Relaxed surfaces of MnPd5 (P-62m)

Miller indices refer to the conventional cell with roughly a = 4.8 Å, c = 4.5 Å. A slab's termination, or an adsorbate's site, needn't be the most stable one. Unless it was free, the lattice is the bulk crystal's, which may come from another functional.

A (0001) slab (3 Mn and 15 Pd atoms, net moment 16.7 μB), relaxed in r2SCAN with the first 6 atoms held:
18
Lattice="4.7991 0 0 -2.3995 4.1561 0 0 0 25.5318" pbc="T T F"
Mn 0 0 11.641
Pd 2.4 1.385 11.641
Pd 0 2.771 11.641
Pd 1.6 0 13.891
Pd -0.8 1.385 13.891
Pd 1.6 2.771 13.891
Pd 2.4 1.385 7.132
Pd 0 2.771 7.132
Mn 0 0 7.215
Pd 1.606 0 9.391
Pd -0.803 1.391 9.391
Pd 1.597 2.765 9.391
Pd 2.4 1.385 16.126
Pd 0 2.771 16.126
Mn 0 0 16.158
Pd 1.588 0 18.36
Pd -0.794 1.376 18.36
Pd 1.605 2.781 18.36

A (11-20) slab (5 Mn and 25 Pd atoms, net moment 27.5 μB), relaxed in r2SCAN with the first 12 atoms held:
30
Lattice="4.5007 0 0 0 8.3122 0 0 0 24.6781" pbc="T T F"
Mn 0 0 10.339
Pd 0 2.771 10.339
Pd 0 5.541 10.339
Pd 2.25 0 11.939
Pd 2.25 2.771 11.939
Pd 2.25 5.541 11.939
Pd 0 1.385 12.739
Mn 0 4.156 12.739
Pd 0 6.927 12.739
Pd 2.25 1.385 14.339
Pd 2.25 4.156 14.339
Pd 2.25 6.927 14.339
Pd 2.25 2.785 7.246
Pd 2.25 5.528 7.246
Pd 2.25 0 7.267
Pd 0 1.39 7.893
Pd 0 6.923 7.893
Mn 0 4.156 7.974
Pd 2.25 1.386 9.58
Pd 2.25 4.156 9.591
Pd 2.25 6.926 9.58
Mn 0 0 15.127
Pd 0 2.766 15.116
Pd 0 5.546 15.116
Pd 2.25 0 16.81
Pd 2.25 2.772 16.77
Pd 2.25 5.54 16.77
Pd 0 1.378 17.43
Mn 0 4.156 17.374
Pd 0 6.934 17.43

A (11-21) slab (5 Mn and 25 Pd atoms, net moment 27.6 μB), relaxed in r2SCAN with the first 6 atoms held:
30
Lattice="6.5793 0 0 1.3285 6.4438 0 0 0 23.1026" pbc="T T F"
Pd 3.079 0.722 11.375
Pd 1.329 2.87 11.375
Mn 6.158 5.018 11.375
Pd 5.785 1.14 11.728
Pd 4.035 3.288 11.728
Pd 2.284 5.436 11.728
Pd 4.807 2.133 7.181
Pd 3.059 4.277 7.181
Mn 7.89 6.429 7.255
Pd 2.679 0.412 7.477
Pd 0.945 2.541 7.477
Pd 5.763 4.696 7.488
Pd 4.812 0.351 9.244
Mn 3.068 2.5 9.238
Pd 1.315 4.642 9.244
Pd 0.948 0.772 9.62
Pd 5.788 2.92 9.621
Pd 4.029 5.079 9.621
Mn 1.313 1.07 13.53
Pd 6.166 3.221 13.489
Pd 4.4 5.389 13.489
Pd 4.054 1.507 13.842
Pd 2.294 3.666 13.842
Pd 7.108 5.792 13.839
Mn 4.419 3.601 15.542
Pd 6.138 1.445 15.637
Pd 2.654 5.72 15.637
Pd 2.258 1.84 15.883
Pd 7.086 3.996 15.927
Pd 5.344 6.133 15.927

A (10-10) slab (3 Mn and 15 Pd atoms, net moment 16.8 μB), relaxed in r2SCAN with the first 6 atoms held:
18
Lattice="4.5007 0 0 0 4.7991 0 0 0 25.3631" pbc="T T F"
Pd 2.25 0.8 11.296
Mn 0 2.4 11.296
Pd 0 0 12.681
Pd 2.25 3.199 12.681
Pd 2.25 0.8 14.067
Pd 0 2.4 14.067
Pd 2.25 3.256 7.184
Mn 0 4.747 7.312
Pd 2.25 0.823 8.498
Pd 0 2.365 8.456
Pd 2.25 3.191 9.903
Pd 0 4.794 9.933
Pd 2.25 3.213 15.444
Mn 0 4.78 15.434
Pd 2.25 0.843 16.857
Pd 0 2.352 16.869
Pd 2.25 3.239 18.126
Pd 0 4.736 18.058
